Relaxed structures from a DFT study of SiMe3(OEt) adsorbed on dried amorphous SiO2, with strained, exposed Si and 1.4 free OH per nm²

They can include metastable forms and reference structures, such as a clean host or a free molecule. Learned potentials proposed many of the starting structures, and made any amorphous part.

A slab (C5H22O59Si30), relaxed in r2SCAN+rVV10 with the first 34 atoms held:
116
Lattice="12.0481 0 0 -0.1842 12.0409 0 0 0 34" pbc="T T F"
H 6.495 8.504 5
H 1.397 2.37 5.221
H 5.891 4.253 5.189
H 11.44 11.547 5.236
O 0.269 11.591 5.618
O 0.771 2.226 5.933
O 8.161 3.645 6.092
H 10.633 4.226 6.212
Si 6.606 3.958 6.436
Si 6.571 8.685 6.449
Si 0.771 0.764 6.654
O 7.192 10.182 6.744
H 2.94 4.14 6.884
Si 9.444 3.98 7.027
O 5.941 2.668 7.147
O 7.549 7.546 7.092
O 5.076 8.57 7.086
O 2.237 0.405 7.21
O 6.488 5.182 7.481
O 9.145 0.083 7.704
O 11.695 0.874 7.784
O 9.067 5.368 7.81
O 3.884 10.753 7.875
O 9.703 2.679 7.951
Si 7.654 6.183 7.968
Si 7.948 10.878 8
Si 3.326 0.06 8.346
Si 10.2 1.178 8.301
Si 4.285 9.267 8.312
O 8.806 9.659 8.647
O 2.967 8.441 8.835
O 6.863 11.426 9.101
O 5.329 9.28 9.562
O 2.308 11.819 9.685
Si 3.007 4.276 8.365
O 3.074 5.871 8.538
Si 5.364 2.489 8.629
O 4.484 1.139 8.657
O 4.372 3.692 9.02
O 1.782 3.606 9.217
O 6.694 2.576 9.535
O 7.373 6.419 9.544
Si 2.868 7.038 9.605
O 10.403 1.051 9.883
Si 9.166 9.509 10.242
O 1.415 6.795 10.29
O 10.655 10.043 10.538
O 9.187 3.193 10.725
O 4.103 7.12 10.666
Si 7.116 11.606 10.692
Si 7.707 2.528 10.771
Si 1.369 3.282 10.764
O 9.024 7.988 10.772
O 11.817 3.101 10.85
O 8.074 0.957 10.995
Si 10.48 2.209 11.018
Si 7.734 7.03 10.995
Si 5.047 8.425 10.952
O 8.067 10.368 11.076
Si 2.036 0.266 11.166
O 2.096 1.905 11.262
O 6.455 7.891 11.527
O 0.332 11.847 11.46
O 1.768 4.596 11.683
O 5.844 11.777 11.687
Si 1.198 6.133 11.756
Si 11.333 10.672 11.88
O 6.927 3.128 12.029
O 4.289 9.356 12.026
O 8.051 5.906 12.111
O 11.727 6.091 12.337
O 2.831 11.621 12.27
O 10.445 1.476 12.436
O 0.235 9.481 12.486
O 1.943 7.235 12.726
O 10.139 11.147 12.863
Si 3.609 10.418 13.038
Si 6.289 0.029 13.309
Si 9.419 0.493 13.365
Si 1.19 8.544 13.388
O 7.707 11.698 13.528
Si 7.32 2.752 13.561
Si 8.212 5.724 13.725
H 0.47 1.207 13.872
O 6.138 1.588 13.863
O 8.666 1.962 13.856
Si 11.371 6.314 13.927
O 2.45 9.53 13.871
O 4.851 11.132 13.899
O 9.776 6.059 14.107
O 7.593 4.26 14.191
H 6.461 6.953 14.341
O 0.067 7.756 14.356
O 7.396 6.871 14.537
H 8.451 9.684 14.634
H 10.593 2.404 14.914
O -0.002 5.163 14.869
H 10.131 9.215 14.913
O 10.203 0.375 14.995
C 0.42 1.321 14.954
H 1.003 2.203 15.227
H 0.893 5.346 15.163
H 0.868 0.449 15.431
C 11.045 1.538 15.39
C 9.235 9.619 15.386
H 8.911 8.905 16.15
Si 9.599 11.225 16.206
H 7.498 0.07 16.424
H 10.941 1.637 16.47
H -0.112 10.631 16.761
C 8.157 11.971 17.104
C 11.086 11.041 17.309
H 8.588 0.903 17.535
H 11.404 11.953 17.813
H 7.829 11.319 17.917
H 10.827 10.314 18.085

A slab (C5H22O59Si30), relaxed in r2SCAN+rVV10 with the first 34 atoms held:
116
Lattice="12.0481 0 0 -0.1842 12.0409 0 0 0 34" pbc="T T F"
H 6.495 8.504 5
H 1.397 2.37 5.221
H 5.891 4.253 5.189
H 11.44 11.547 5.236
O 0.269 11.591 5.618
O 0.771 2.226 5.933
O 8.161 3.645 6.092
H 10.633 4.226 6.212
Si 6.606 3.958 6.436
Si 6.571 8.685 6.449
Si 0.771 0.764 6.654
O 7.192 10.182 6.744
H 2.94 4.14 6.884
Si 9.444 3.98 7.027
O 5.941 2.668 7.147
O 7.549 7.546 7.092
O 5.076 8.57 7.086
O 2.237 0.405 7.21
O 6.488 5.182 7.481
O 9.145 0.083 7.704
O 11.695 0.874 7.784
O 9.067 5.368 7.81
O 3.884 10.753 7.875
O 9.703 2.679 7.951
Si 7.654 6.183 7.968
Si 7.948 10.878 8
Si 3.326 0.06 8.346
Si 10.2 1.178 8.301
Si 4.285 9.267 8.312
O 8.806 9.659 8.647
O 2.967 8.441 8.835
O 6.863 11.426 9.101
O 5.329 9.28 9.562
O 2.308 11.819 9.685
Si 3.007 4.276 8.365
O 3.074 5.871 8.538
Si 5.364 2.489 8.629
O 4.484 1.139 8.657
O 4.372 3.692 9.02
O 1.782 3.606 9.217
O 6.694 2.576 9.535
O 7.374 6.419 9.544
Si 2.868 7.038 9.605
O 10.404 1.052 9.883
Si 9.166 9.509 10.242
O 1.415 6.795 10.29
O 10.655 10.044 10.539
O 9.187 3.194 10.724
O 4.103 7.12 10.666
Si 7.116 11.606 10.692
Si 7.707 2.528 10.771
Si 1.369 3.282 10.764
O 9.024 7.988 10.772
O 11.817 3.102 10.85
O 8.074 0.957 10.995
Si 10.479 2.209 11.017
Si 7.734 7.03 10.995
Si 5.047 8.425 10.952
O 8.067 10.368 11.076
Si 2.036 0.266 11.166
O 2.096 1.905 11.262
O 6.455 7.891 11.527
O 0.332 11.847 11.46
O 1.768 4.596 11.683
O 5.844 11.778 11.687
Si 1.198 6.133 11.756
Si 11.333 10.673 11.881
O 6.928 3.128 12.029
O 4.289 9.356 12.026
O 8.051 5.906 12.112
O 11.727 6.09 12.337
O 2.832 11.622 12.27
O 10.445 1.477 12.436
O 0.234 9.482 12.487
O 1.943 7.236 12.726
O 10.139 11.148 12.864
Si 3.61 10.419 13.038
Si 6.289 0.03 13.31
Si 9.419 0.494 13.366
Si 1.19 8.545 13.388
O 7.708 11.699 13.529
Si 7.32 2.753 13.562
Si 8.212 5.725 13.725
H 0.466 1.231 13.864
O 6.138 1.589 13.863
O 8.666 1.963 13.857
Si 11.372 6.313 13.927
O 2.45 9.53 13.871
O 4.851 11.132 13.9
O 9.777 6.059 14.107
O 7.592 4.261 14.192
H 6.462 6.952 14.346
O 0.067 7.756 14.356
O 7.398 6.872 14.538
H 8.441 9.693 14.649
C 0.419 1.341 14.948
H 10.585 2.411 14.919
O -0.001 5.163 14.87
H 10.122 9.216 14.903
O 10.208 0.38 14.994
H 0.997 2.227 15.221
H 0.893 5.347 15.165
H 0.876 0.47 15.418
C 11.044 1.547 15.389
C 9.235 9.623 15.389
H 8.919 8.91 16.158
Si 9.62 11.226 16.207
H 7.529 0.083 16.463
H 10.944 1.641 16.47
H -0.084 10.619 16.716
C 8.196 11.975 17.131
C 11.126 11.031 17.282
H 8.638 0.903 17.564
H 11.459 11.941 17.782
H 7.875 11.32 17.944
H 10.879 10.304 18.06

A slab (C5H22O59Si30), relaxed in r2SCAN+rVV10 with the first 34 atoms held:
116
Lattice="12.0481 0 0 -0.1842 12.0409 0 0 0 34" pbc="T T F"
H 6.495 8.504 5
H 1.397 2.37 5.221
H 5.891 4.253 5.189
H 11.44 11.547 5.236
O 0.269 11.591 5.618
O 0.771 2.226 5.933
O 8.161 3.645 6.092
H 10.633 4.226 6.212
Si 6.606 3.958 6.436
Si 6.571 8.685 6.449
Si 0.771 0.764 6.654
O 7.192 10.182 6.744
H 2.94 4.14 6.884
Si 9.444 3.98 7.027
O 5.941 2.668 7.147
O 7.549 7.546 7.092
O 5.076 8.57 7.086
O 2.237 0.405 7.21
O 6.488 5.182 7.481
O 9.145 0.083 7.704
O 11.695 0.874 7.784
O 9.067 5.368 7.81
O 3.884 10.753 7.875
O 9.703 2.679 7.951
Si 7.654 6.183 7.968
Si 7.948 10.878 8
Si 3.326 0.06 8.346
Si 10.2 1.178 8.301
Si 4.285 9.267 8.312
O 8.806 9.659 8.647
O 2.967 8.441 8.835
O 6.863 11.426 9.101
O 5.329 9.28 9.562
O 2.308 11.819 9.685
Si 3.007 4.274 8.364
O 3.08 5.869 8.533
Si 5.364 2.488 8.629
O 4.486 1.138 8.657
O 4.371 3.688 9.021
O 1.78 3.604 9.214
O 6.702 2.576 9.522
O 7.381 6.417 9.545
Si 2.874 7.035 9.601
O 10.396 1.047 9.883
Si 9.163 9.517 10.245
O 1.418 6.789 10.28
O 10.64 10.069 10.566
O 9.188 3.19 10.739
O 4.11 7.116 10.661
Si 7.11 11.61 10.691
Si 7.703 2.534 10.768
Si 1.369 3.274 10.762
O 9.028 7.995 10.775
O 11.817 3.088 10.853
O 8.062 0.962 10.999
Si 10.478 2.198 11.024
Si 7.735 7.035 10.994
Si 5.05 8.423 10.952
O 8.067 10.378 11.082
Si 2.039 0.264 11.169
O 2.102 1.902 11.258
O 6.467 7.91 11.517
O 0.336 11.847 11.473
O 1.764 4.589 11.679
Si 1.195 6.126 11.744
O 5.836 11.775 11.684
Si 11.336 10.68 11.904
O 6.903 3.15 12.007
O 4.289 9.357 12.017
O 8.054 5.926 12.123
O 11.721 6.083 12.318
O 2.832 11.616 12.273
O 10.45 1.448 12.435
O 0.231 9.475 12.491
O 1.937 7.224 12.717
O 10.168 11.148 12.938
Si 3.611 10.408 13.036
Si 6.282 0.027 13.305
Si 9.398 0.503 13.381
Si 1.19 8.53 13.384
Si 7.291 2.764 13.535
O 7.7 11.696 13.529
Si 8.186 5.721 13.736
O 6.126 1.591 13.844
O 8.65 1.983 13.797
Si 11.363 6.299 13.907
O 2.453 9.513 13.861
O 4.851 11.125 13.899
O 9.764 6.075 14.097
O 7.578 4.257 14.191
O 0.059 7.737 14.345
H 9.336 9.395 14.345
H 7.526 7.689 14.546
H 11.06 2.212 14.608
O 7.273 6.763 14.579
O -0.03 5.133 14.846
H 0.376 10.922 14.82
O 10.091 0.438 15.062
H 0.9 5.242 15.058
C 9.153 9.644 15.389
C 10.806 1.675 15.518
H 8.1 9.902 15.513
C 0.012 10.718 15.828
H 11.727 1.318 15.98
H 9.085 2.875 15.97
H 9.375 8.772 16.012
Si 10.237 11.026 15.976
H 0.226 9.672 16.056
C 9.991 2.523 16.454
H 0.593 11.33 16.52
H 10.597 3.398 16.701
H 9.738 2.005 17.376
C 9.804 11.407 17.744
H 8.767 11.729 17.855
H 10.636 0.117 18.198
H 9.924 10.485 18.321

A slab (C5H22O59Si30), relaxed in r2SCAN+rVV10 with the first 34 atoms held:
116
Lattice="12.0481 0 0 -0.1842 12.0409 0 0 0 34" pbc="T T F"
H 6.495 8.504 5
H 1.397 2.37 5.221
H 5.891 4.253 5.189
H 11.44 11.547 5.236
O 0.269 11.591 5.618
O 0.771 2.226 5.933
O 8.161 3.645 6.092
H 10.633 4.226 6.212
Si 6.606 3.958 6.436
Si 6.571 8.685 6.449
Si 0.771 0.764 6.654
O 7.192 10.182 6.744
H 2.94 4.14 6.884
Si 9.444 3.98 7.027
O 5.941 2.668 7.147
O 7.549 7.546 7.092
O 5.076 8.57 7.086
O 2.237 0.405 7.21
O 6.488 5.182 7.481
O 9.145 0.083 7.704
O 11.695 0.874 7.784
O 9.067 5.368 7.81
O 3.884 10.753 7.875
O 9.703 2.679 7.951
Si 7.654 6.183 7.968
Si 7.948 10.878 8
Si 3.326 0.06 8.346
Si 10.2 1.178 8.301
Si 4.285 9.267 8.312
O 8.806 9.659 8.647
O 2.967 8.441 8.835
O 6.863 11.426 9.101
O 5.329 9.28 9.562
O 2.308 11.819 9.685
Si 3.01 4.278 8.363
O 3.094 5.872 8.527
Si 5.364 2.487 8.63
O 4.486 1.137 8.656
O 4.37 3.687 9.021
O 1.781 3.615 9.215
O 6.691 2.572 9.541
O 7.375 6.418 9.545
Si 2.878 7.034 9.599
O 10.403 1.048 9.884
Si 9.166 9.508 10.241
O 1.423 6.778 10.27
O 10.654 10.047 10.535
O 9.189 3.191 10.72
O 4.11 7.117 10.662
Si 7.114 11.605 10.691
Si 7.709 2.526 10.773
Si 1.371 3.286 10.762
O 9.025 7.989 10.774
O 11.818 3.096 10.858
O 8.075 0.954 11.002
Si 10.479 2.206 11.017
Si 7.73 7.034 10.995
Si 5.046 8.427 10.955
O 8.066 10.369 11.076
Si 2.035 0.27 11.165
O 2.098 1.909 11.258
O 6.464 7.914 11.521
O 0.326 11.859 11.457
O 1.758 4.596 11.686
Si 1.197 6.138 11.744
O 5.836 11.782 11.68
Si 11.332 10.68 11.874
O 6.944 3.127 12.039
O 4.279 9.362 12.019
O 8.044 5.92 12.12
O 11.712 6.106 12.293
O 2.823 11.624 12.273
O 10.433 1.487 12.446
O 0.224 9.498 12.498
O 1.929 7.256 12.698
O 10.128 11.154 12.852
Si 3.598 10.414 13.038
Si 6.273 0.032 13.303
Si 9.403 0.488 13.361
Si 1.181 8.544 13.387
O 7.692 11.693 13.52
Si 7.322 2.748 13.573
Si 8.191 5.72 13.733
H 0.362 1.417 13.912
O 6.135 1.588 13.862
O 8.664 1.947 13.887
Si 11.373 6.32 13.888
O 2.437 9.534 13.872
O 4.843 11.132 13.895
O 9.77 6.082 14.082
O 7.616 4.248 14.204
O 0.042 7.756 14.338
H 7.491 7.68 14.513
H 11.902 4.298 14.627
O 7.267 6.749 14.576
H 8.302 9.73 14.563
H 9.961 9.108 14.655
O 0.107 5.209 14.792
O 10.172 0.308 15.006
C 0.338 1.373 15
H 10.437 2.337 15.155
C 9.137 9.527 15.233
H 0.831 0.459 15.33
H 0.906 2.219 15.397
C 10.967 1.454 15.504
H 8.842 8.793 15.991
Si 9.663 11.051 16.135
H -0.026 10.356 16.354
H 10.91 1.421 16.592
H 7.435 11.945 16.644
C 11.252 10.722 17.037
C 8.329 11.725 17.232
H 11.652 11.572 17.589
H 8.812 0.602 17.742
H 11.066 9.922 17.76
H 8.055 10.994 17.995

A slab (C5H22O59Si30), relaxed in r2SCAN+rVV10 with the first 34 atoms held:
116
Lattice="12.0481 0 0 -0.1842 12.0409 0 0 0 34" pbc="T T F"
H 6.495 8.504 5
H 1.397 2.37 5.221
H 5.891 4.253 5.189
H 11.44 11.547 5.236
O 0.269 11.591 5.618
O 0.771 2.226 5.933
O 8.161 3.645 6.092
H 10.633 4.226 6.212
Si 6.606 3.958 6.436
Si 6.571 8.685 6.449
Si 0.771 0.764 6.654
O 7.192 10.182 6.744
H 2.94 4.14 6.884
Si 9.444 3.98 7.027
O 5.941 2.668 7.147
O 7.549 7.546 7.092
O 5.076 8.57 7.086
O 2.237 0.405 7.21
O 6.488 5.182 7.481
O 9.145 0.083 7.704
O 11.695 0.874 7.784
O 9.067 5.368 7.81
O 3.884 10.753 7.875
O 9.703 2.679 7.951
Si 7.654 6.183 7.968
Si 7.948 10.878 8
Si 3.326 0.06 8.346
Si 10.2 1.178 8.301
Si 4.285 9.267 8.312
O 8.806 9.659 8.647
O 2.967 8.441 8.835
O 6.863 11.426 9.101
O 5.329 9.28 9.562
O 2.308 11.819 9.685
Si 2.976 4.294 8.353
O 3.068 5.886 8.523
Si 5.34 2.507 8.635
O 4.485 1.142 8.652
O 4.33 3.697 9.006
O 1.739 3.637 9.195
O 7.4 6.398 9.556
Si 2.858 7.042 9.603
O 6.588 2.653 9.652
O 10.464 1.074 9.869
O 1.397 6.798 10.267
Si 9.11 9.527 10.278
O 9.172 3.248 10.534
O 4.091 7.127 10.666
O 10.525 10.167 10.733
Si 7.071 11.626 10.68
O 8.113 0.943 10.849
Si 7.736 2.523 10.757
Si 1.367 3.321 10.754
O 9.014 7.998 10.786
Si 10.454 2.296 10.92
O 11.81 3.153 10.877
Si 7.742 7.004 11.019
Si 5.052 8.42 10.955
O 7.955 10.341 11.085
Si 2.03 0.294 11.161
O 2.097 1.934 11.22
O 6.454 7.865 11.523
O 0.316 11.909 11.5
O 5.795 11.929 11.645
O 1.782 4.628 11.662
Si 1.201 6.168 11.754
O 4.322 9.394 12.011
Si 11.338 10.757 12.016
O 7.234 2.976 12.197
O 8.076 5.906 12.164
O 10.204 1.591 12.331
O 2.829 11.648 12.258
O 11.756 6.103 12.369
O 0.222 9.553 12.57
O 1.952 7.31 12.668
H 3.935 5.542 12.762
H 4.716 3.973 12.945
Si 3.615 10.44 13.022
Si 9.337 0.523 13.237
O 10.263 11.331 13.152
Si 6.267 0.085 13.277
O 7.698 11.714 13.319
C 4.563 4.945 13.422
Si 1.207 8.574 13.419
H 5.526 5.451 13.483
H 2.937 2.451 13.736
H 0.439 2.656 13.662
Si 7.553 2.658 13.759
Si 8.297 5.704 13.782
O 2.477 9.562 13.863
O 4.858 11.18 13.866
O 6.263 1.584 13.983
Si 11.433 6.316 13.98
O 9.812 6.215 14.115
H 0.942 1.049 14.208
O 8.824 1.74 14.255
O 7.876 4.179 14.279
O 0.126 7.767 14.379
C 0.939 2.111 14.464
O 7.273 6.633 14.635
C 2.358 2.592 14.657
H 7.477 7.569 14.687
H 0.865 4.806 14.941
O -0.058 5.141 14.906
O 2.364 3.982 15.016
Si 3.825 4.806 15.123
H 0.354 2.249 15.374
H 2.452 6.846 15.389
H 2.849 2.019 15.451
H 4.166 7.191 15.649
C 3.372 6.463 15.833
H 5.201 2.883 15.908
C 4.967 3.886 16.272
H 5.906 4.435 16.373
H 3.212 6.4 16.911
H 4.527 3.787 17.267
